Relaxed structures: P3121 GeO2(10-10) on P-3m1 Ba3MgNb2O9(0001)

2 cells of GeO2(10-10) on 2 of Ba3MgNb2O9(0001), with [0001] along [2-1-10]; the film is strained by +2.0% and +1.3% in the plane and −0.9% along its normal. The learned potential PET-MAD placed the film on the substrate, for up to three pairs of terminations. DFT then relaxed up to 6 Å on each side of the interface, with the rest of the substrate held and the rest of the film rigid, and the same atoms of each slab alone.

The interface (18 Ba, 30 Ge, 6 Mg, 12 Nb and 114 O atoms), relaxed in r2SCAN+rVV10:
180
Lattice="-2.8809 4.9899 0 -8.6427 -4.9899 0 0 0 53.76" pbc="T T F"
Mg -8.639 -4.986 6.602
O -8.653 -3.245 7.181
O -10.013 -0.865 7.185
O -4.381 4.116 7.192
Ba -5.623 -3.243 7.274
O -7.236 -0.857 7.382
O -4.289 -0.863 7.409
Ba -3.035 1.574 7.37
O -5.78 1.703 7.414
Nb -2.906 -1.678 8.299
Nb -8.599 -1.635 8.283
O -7.219 -2.531 9.579
O -4.341 -2.504 9.624
O -8.677 0 9.58
Ba -5.766 -0.003 9.568
O -2.85 0.026 9.613
O -4.285 2.508 9.615
O -1.478 2.475 9.577
Ba -11.519 0.001 9.771
Nb -5.748 -3.317 10.879
Nb -2.885 1.662 10.867
O -7.163 -4.136 11.926
O -5.762 -1.708 11.926
O -7.241 0.854 11.926
O -4.282 0.854 11.926
O -1.479 0.854 11.926
O -2.881 3.282 11.926
Ba -8.643 -1.663 11.975
Ba -2.881 -1.663 11.975
Mg -5.762 0 13.155
Mg 0 0 13.155
Ba -5.762 -3.327 14.335
Ba -2.881 1.663 14.335
O -8.643 -3.282 14.384
O -10.044 -0.854 14.384
O -7.241 -0.854 14.384
O -4.282 -0.854 14.384
O -1.479 -0.854 14.384
O -5.762 1.708 14.384
Nb -8.643 -1.663 15.423
Nb -2.881 -1.663 15.423
O -7.202 -2.495 16.691
O -4.321 -2.495 16.691
O -8.643 0 16.691
Ba -5.762 0 16.691
O -2.881 0 16.691
Ba 0 0 16.691
O -4.321 2.495 16.691
O -1.44 2.495 16.691
Nb -5.762 -3.327 17.958
Nb -2.881 1.663 17.958
O -7.163 -4.136 18.998
Ba -8.643 -1.663 19.047
O -5.762 -1.708 18.998
Ba -2.881 -1.663 19.047
O -7.241 0.854 18.998
O -4.282 0.854 18.998
O -1.479 0.854 18.998
O -2.881 3.282 18.998
Mg -5.762 0 20.227
Mg 0 0 20.227
Ba -5.762 -3.327 21.406
Ba -2.881 1.663 21.406
O -8.643 -3.282 21.456
O -10.044 -0.854 21.456
O -7.241 -0.854 21.456
O -4.282 -0.854 21.456
O -1.479 -0.854 21.456
O -5.762 1.708 21.456
Nb -8.649 -1.654 22.519
Nb -2.867 -1.629 22.468
O -2.771 -0.061 23.744
Ba -5.804 0.004 23.73
O -4.323 2.415 23.665
Ba -8.612 -4.943 23.792
O -7.224 -2.518 23.833
O -4.375 -2.507 23.787
O -8.689 -0.031 23.795
O -1.415 2.415 23.8
Nb -2.989 1.751 25.005
Nb -5.706 -3.242 25.101
O -4.348 0.754 25.833
Ba -2.86 -1.628 25.949
O -3.044 3.352 25.852
O -7.249 0.827 26.038
O -5.752 -1.68 26.118
Ba -8.687 -1.598 26.172
O -10.105 0.783 26.208
O -1.684 1.067 26.464
Mg -5.7 0.191 27.301
Ge -10.331 0.684 27.997
O -5.257 1.943 28.028
Ge -1.921 0.817 28.196
O -7.463 -2.573 28.274
O -3.224 -0.396 28.334
O -8.935 -0.187 28.569
O -0.362 0.1 28.626
O -2.296 2.305 29.057
Ge -5.99 2.985 29.145
O -4.773 -2.553 29.342
O -6.446 -0.295 29.277
Ge -6.549 -2.056 29.705
Ge -7.971 0.387 30.154
O -6.61 -3.665 30.537
Ge -3.304 2.425 30.512
O -4.912 3.16 30.494
O -7.911 -1.507 30.872
O -3.413 0.721 30.884
O -7.102 0.963 31.66
O -2.624 3.442 31.765
O -9.231 -3.798 32.128
O -4.92 -1.305 32.115
Ge -8.068 -2.511 32.37
Ge -3.758 -0.036 32.408
Ge -7.843 2.064 32.814
Ge -3.521 4.559 32.814
O -6.651 -3.263 33.086
O -2.33 -0.768 33.086
O -8.701 -1.233 33.384
O -4.38 1.262 33.384
O -7.048 1.94 34.365
O -2.726 4.436 34.365
Ge -9.825 -1.307 34.714
Ge -5.503 1.188 34.714
O -5.626 -0.524 35.062
O -1.305 1.971 35.062
O -9.19 -0.375 36.044
O -4.868 2.12 36.044
O -7.059 -2.569 36.34
O -2.737 -0.074 36.34
Ge -5.916 -1.28 36.611
Ge -1.594 1.215 36.611
Ge -10.004 0.817 37.042
Ge -5.682 3.312 37.042
O -8.812 -4.51 37.315
O -4.491 -2.015 37.315
O -6.541 0.015 37.613
O -2.219 2.51 37.613
O -9.208 0.693 38.594
O -4.887 3.188 38.594
Ge -7.664 -0.06 38.943
Ge -3.343 2.435 38.943
O -7.787 -1.772 39.291
O -3.466 0.723 39.291
O -7.029 0.873 40.273
O -2.707 3.368 40.273
O -9.22 -3.817 40.569
O -4.898 -1.322 40.569
Ge -8.076 -2.527 40.839
Ge -3.755 -0.032 40.839
Ge -7.843 2.064 41.271
Ge -3.521 4.559 41.271
O -6.651 -3.263 41.544
O -2.33 -0.768 41.544
O -8.701 -1.233 41.842
O -4.38 1.262 41.842
O -7.039 1.922 42.814
O -2.718 4.417 42.814
Ge -9.859 -1.394 43.143
Ge -5.537 1.101 43.143
O -5.738 -0.642 43.312
O -1.417 1.853 43.312
O -9.325 -0.652 44.612
O -5.004 1.842 44.612
O -7.148 -2.765 44.664
O -2.826 -0.27 44.664
Ge -6.08 -1.395 44.836
Ge -1.758 1.1 44.836
O -4.726 -2.054 45.714
O -0.405 0.441 45.714
O -6.88 -0.172 45.839
O -2.558 2.323 45.839
Ge -7.744 -3.496 46.163
Ge -3.423 -1 46.163
Ge -8.541 -0.621 46.173
Ge -4.22 1.874 46.173
O -8.431 -2.138 47.057
O -4.11 0.357 47.057
O -9.423 0.598 47.059
O -5.102 3.093 47.059

The strained slab of P3121 GeO2(10-10) alone (30 Ge and 60 O atoms), relaxed in r2SCAN+rVV10:
90
Lattice="-2.8809 4.9899 0 -8.6427 -4.9899 0 0 0 33.6" pbc="T T F"
O -7.671 -3.03 7.788
O -3.348 -0.539 7.786
O -9.09 -0.518 8.302
O -4.767 1.974 8.299
Ge -10.555 0.368 8.546
Ge -6.232 2.86 8.543
O -7.812 2.111 8.753
O -3.491 4.606 8.753
O -6.497 -0.467 8.867
O -2.175 2.026 8.866
Ge -2.405 0.299 9.049
Ge -6.726 -2.193 9.051
Ge -8.005 0.179 9.674
Ge -3.683 2.671 9.674
O -6.832 -3.875 10.035
O -2.51 -1.384 10.033
O -7.998 -1.67 10.4
O -3.678 0.822 10.399
O -7.302 0.888 11.181
O -2.982 3.382 11.181
O -5.106 -1.376 11.627
O -0.784 1.119 11.627
Ge -8.269 -2.585 11.897
Ge -3.949 -0.09 11.897
Ge -8.045 1.994 12.326
Ge -3.723 4.489 12.326
O -6.853 -3.333 12.599
O -2.532 -0.838 12.599
O -8.903 -1.303 12.897
O -4.582 1.192 12.897
O -7.249 1.87 13.877
O -2.928 4.365 13.877
Ge -10.027 -1.378 14.227
Ge -5.705 1.117 14.227
O -5.828 -0.594 14.574
O -1.507 1.901 14.574
O -9.391 -0.445 15.557
O -5.07 2.05 15.557
O -7.261 -2.64 15.853
O -2.939 -0.145 15.853
Ge -6.118 -1.35 16.123
Ge -1.796 1.145 16.123
Ge -10.205 0.746 16.555
Ge -5.884 3.241 16.555
O -4.693 -2.086 16.827
O -0.371 0.409 16.827
O -6.743 -0.056 17.125
O -2.421 2.439 17.125
O -9.41 0.623 18.106
O -5.089 3.118 18.106
Ge -7.866 -0.13 18.456
Ge -3.545 2.365 18.456
O -7.989 -1.842 18.803
O -3.667 0.653 18.803
O -7.231 0.802 19.786
O -2.909 3.297 19.786
O -5.1 -1.392 20.082
O -0.779 1.103 20.082
Ge -8.278 -2.597 20.352
Ge -3.957 -0.102 20.352
Ge -8.045 1.994 20.784
Ge -3.723 4.489 20.784
O -6.853 -3.333 21.056
O -2.532 -0.838 21.056
O -8.903 -1.303 21.354
O -4.582 1.192 21.354
O -7.241 1.852 22.326
O -2.92 4.347 22.326
Ge -10.06 -1.464 22.656
Ge -5.739 1.031 22.656
O -5.94 -0.712 22.824
O -1.618 1.783 22.824
O -9.527 -0.723 24.124
O -5.206 1.772 24.124
O -7.349 -2.835 24.176
O -3.028 -0.34 24.176
Ge -6.282 -1.465 24.349
Ge -1.96 1.03 24.349
O -4.928 -2.124 25.227
O -0.607 0.37 25.227
O -7.082 -0.243 25.352
O -2.76 2.252 25.352
Ge -7.946 -3.566 25.675
Ge -3.625 -1.071 25.675
Ge -8.743 -0.691 25.685
Ge -4.422 1.804 25.685
O -8.633 -2.208 26.57
O -4.312 0.287 26.57
O -9.625 0.528 26.572
O -5.304 3.023 26.572

The interface (18 Ba, 30 Ge, 6 Mg, 12 Nb and 114 O atoms), relaxed in r2SCAN+rVV10:
180
Lattice="-2.8809 4.9899 0 -8.6427 -4.9899 0 0 0 56" pbc="T T F"
Mg -8.639 -4.986 7.071
O -8.653 -3.245 7.651
Ba -5.623 -3.243 7.743
O -10.013 -0.865 7.654
O -4.381 4.116 7.661
Ba -3.035 1.574 7.839
O -7.236 -0.857 7.851
O -4.289 -0.863 7.878
O -5.78 1.703 7.883
Nb -2.906 -1.678 8.768
Nb -8.599 -1.635 8.752
O -7.219 -2.531 10.049
O -8.677 0 10.049
Ba -5.766 -0.003 10.037
O -1.478 2.475 10.046
O -4.341 -2.504 10.093
O -2.85 0.026 10.082
O -4.285 2.508 10.084
Ba -11.519 0.001 10.24
Nb -5.748 -3.317 11.348
Nb -2.885 1.662 11.336
O -7.163 -4.136 12.395
Ba -8.643 -1.663 12.444
O -5.762 -1.708 12.395
Ba -2.881 -1.663 12.444
O -7.241 0.854 12.395
O -4.282 0.854 12.395
O -1.479 0.854 12.395
O -2.881 3.282 12.395
Mg -5.762 0 13.624
Mg 0 0 13.624
Ba -5.762 -3.327 14.804
Ba -2.881 1.663 14.804
O -8.643 -3.282 14.853
O -10.044 -0.854 14.853
O -7.241 -0.854 14.853
O -4.282 -0.854 14.853
O -1.479 -0.854 14.853
O -5.762 1.708 14.853
Nb -8.643 -1.663 15.893
Nb -2.881 -1.663 15.893
O -7.202 -2.495 17.16
O -4.321 -2.495 17.16
O -8.643 0 17.16
Ba -5.762 0 17.16
O -2.881 0 17.16
Ba 0 0 17.16
O -4.321 2.495 17.16
O -1.44 2.495 17.16
Nb -5.762 -3.327 18.427
Nb -2.881 1.663 18.427
O -7.163 -4.136 19.467
Ba -8.643 -1.663 19.516
O -5.762 -1.708 19.467
Ba -2.881 -1.663 19.516
O -7.241 0.854 19.467
O -4.282 0.854 19.467
O -1.479 0.854 19.467
O -2.881 3.282 19.467
Mg -5.762 0 20.696
Mg 0 0 20.696
O -8.643 -3.282 21.925
Ba -5.762 -3.327 21.876
O -10.044 -0.854 21.925
O -7.241 -0.854 21.925
O -4.282 -0.854 21.925
O -1.479 -0.854 21.925
O -5.762 1.708 21.925
Ba -2.881 1.663 21.876
Nb -8.657 -1.654 22.979
Nb -5.755 3.31 22.969
O -7.123 -2.626 24.109
Ba -5.748 -0.03 24.145
O -8.428 -0.024 24.219
Ba -0.031 -0.001 24.246
O -2.92 0.113 24.195
O -4.291 2.621 24.236
O -10.069 -2.394 24.325
O -7.073 2.475 24.314
Nb -5.867 -3.368 25.433
Nb -2.912 1.646 25.52
O -10.013 0.664 26.264
O -6.016 -1.7 26.352
O -4.393 0.835 26.414
O -1.577 0.816 26.419
Ba -2.789 -1.597 26.573
O -3.032 3.341 26.81
Ba -8.641 -2.091 27.004
O -7.382 0.972 27.05
Mg -5.562 -0.255 27.547
Ge -2.911 4.283 28.378
O -8.395 -4.059 28.625
O -4.459 -1.583 28.598
Ge -7.494 1.701 28.682
O -10.306 -1.831 29.016
O -6.038 0.733 29.156
O -4.405 3.918 29.366
O -8.695 1.276 29.871
O -7.847 -1.674 30.259
O -3.531 0.789 30.274
Ge -9.537 -2.095 30.55
Ge -2.024 -0.021 30.696
Ge -5.175 0.398 30.664
Ge -6.447 -2.474 30.949
O -0.983 1.291 31.213
O -5.307 -1.203 31.327
O -10.343 -0.96 31.616
O -6.04 1.524 31.669
O -2.253 -0.823 32.239
O -6.724 -3.25 32.473
Ge -9.68 0.04 32.871
Ge -5.34 2.563 32.87
O -8.107 -0.639 33.233
O -3.795 1.834 33.244
O -10.775 0.045 34.214
O -6.453 2.54 34.214
O -5.618 -0.403 34.51
O -1.296 2.092 34.51
Ge -7.306 -0.748 34.78
Ge -2.985 1.747 34.78
Ge -8.518 -3.644 35.212
Ge -4.197 -1.15 35.212
O -7.382 -2.35 35.485
O -3.06 0.145 35.485
O -8.115 0.441 35.783
O -3.793 2.936 35.783
O -8.809 -4.395 36.764
O -4.488 -1.9 36.764
Ge -7.489 1.376 37.113
Ge -3.167 3.871 37.113
O -10.266 -1.868 37.461
O -5.945 0.627 37.461
O -8.614 1.292 38.443
O -4.292 3.787 38.443
O -7.779 -1.65 38.739
O -3.457 0.845 38.739
Ge -9.467 -1.995 39.009
Ge -5.146 0.5 39.009
Ge -6.358 -2.397 39.441
Ge -2.036 0.098 39.441
O -5.221 -1.102 39.714
O -0.9 1.393 39.714
O -10.276 -0.807 40.012
O -5.954 1.688 40.012
O -6.648 -3.148 40.992
O -2.327 -0.653 40.992
Ge -9.649 0.129 41.342
Ge -5.328 2.624 41.342
O -8.105 -0.621 41.689
O -3.784 1.874 41.689
O -10.775 0.045 42.672
O -6.453 2.54 42.672
O -5.618 -0.403 42.968
O -1.296 2.092 42.968
Ge -7.306 -0.748 43.238
Ge -2.985 1.747 43.238
Ge -8.528 -3.653 43.661
Ge -4.207 -1.158 43.661
O -7.366 -2.371 43.907
O -3.045 0.124 43.907
O -7.943 0.38 44.422
O -3.621 2.875 44.422
O -8.933 -4.443 45.157
O -4.612 -1.948 45.157
Ge -7.214 0.655 45.994
Ge -2.893 3.15 45.994
O -9.822 -1.521 46.069
O -5.501 0.974 46.069
Ge -5.417 -1.761 46.72
O -7.125 -1.069 46.714
Ge -1.095 0.734 46.72
O -2.804 1.426 46.714
O -8.302 1.519 47.06
O -3.981 4.014 47.06
Ge -8.863 -1.581 47.644
Ge -4.541 0.914 47.644
O -8.733 -3.34 47.791
O -4.412 -0.845 47.791
O -9.154 -0.558 48.876
O -4.833 1.937 48.876

The strained slab of P3121 GeO2(10-10) alone (30 Ge and 60 O atoms), relaxed in r2SCAN+rVV10:
90
Lattice="-2.8809 4.9899 0 -8.6427 -4.9899 0 0 0 33.6" pbc="T T F"
O -8.18 -4.05 6.859
O -10.072 -1.795 6.859
O -3.864 -1.553 6.861
O -5.754 0.7 6.861
Ge -10.953 -0.576 7.746
Ge -6.633 1.92 7.747
Ge -8.869 -2.693 7.753
Ge -4.552 -0.197 7.756
O -8.293 1.473 8.086
O -3.97 3.967 8.08
O -7.567 -1.638 8.201
O -3.246 0.855 8.2
Ge -6.215 -2.294 9.086
Ge -1.892 0.199 9.083
O -9.47 -3.417 9.253
O -5.15 -0.923 9.256
O -10.171 -0.535 9.307
O -5.843 1.96 9.304
O -6.554 -3.046 10.612
O -2.232 -0.551 10.609
Ge -9.632 0.198 10.777
Ge -5.31 2.694 10.777
O -8.126 -0.615 11.104
O -3.806 1.878 11.104
O -10.788 0.03 12.079
O -6.467 2.525 12.079
O -5.632 -0.417 12.375
O -1.31 2.078 12.375
Ge -7.32 -0.763 12.646
Ge -2.999 1.732 12.646
Ge -8.532 -3.659 13.077
Ge -4.211 -1.164 13.077
O -7.396 -2.364 13.35
O -3.074 0.131 13.35
O -8.129 0.426 13.648
O -3.807 2.921 13.648
O -8.823 -4.41 14.629
O -4.501 -1.915 14.629
Ge -7.502 1.361 14.978
Ge -3.181 3.856 14.978
O -10.28 -1.883 15.326
O -5.958 0.612 15.326
O -8.628 1.278 16.308
O -4.306 3.773 16.308
O -7.792 -1.665 16.604
O -3.471 0.83 16.604
Ge -9.481 -2.01 16.874
Ge -5.159 0.485 16.874
Ge -6.371 -2.412 17.306
Ge -2.05 0.083 17.306
O -5.235 -1.117 17.579
O -0.913 1.378 17.579
O -10.289 -0.822 17.877
O -5.968 1.673 17.877
O -6.662 -3.162 18.858
O -2.341 -0.667 18.858
Ge -9.663 0.114 19.207
Ge -5.342 2.609 19.207
O -8.119 -0.635 19.554
O -3.798 1.859 19.554
O -10.788 0.03 20.537
O -6.467 2.525 20.537
O -5.632 -0.417 20.833
O -1.31 2.078 20.833
Ge -7.32 -0.763 21.103
Ge -2.999 1.732 21.103
Ge -8.542 -3.667 21.526
Ge -4.221 -1.173 21.526
O -7.38 -2.386 21.772
O -3.058 0.109 21.772
O -7.956 0.365 22.287
O -3.635 2.86 22.287
O -8.947 -4.457 23.022
O -4.626 -1.962 23.022
O -9.836 -1.535 23.934
Ge -7.228 0.64 23.859
O -5.515 0.96 23.934
Ge -2.907 3.135 23.859
Ge -5.43 -1.776 24.585
O -7.139 -1.084 24.579
Ge -1.109 0.719 24.585
O -2.818 1.411 24.579
O -8.316 1.504 24.925
O -3.994 3.999 24.925
Ge -8.877 -1.596 25.509
Ge -4.555 0.899 25.509
O -8.747 -3.355 25.656
O -4.425 -0.86 25.656
O -9.168 -0.573 26.741
O -4.846 1.922 26.741
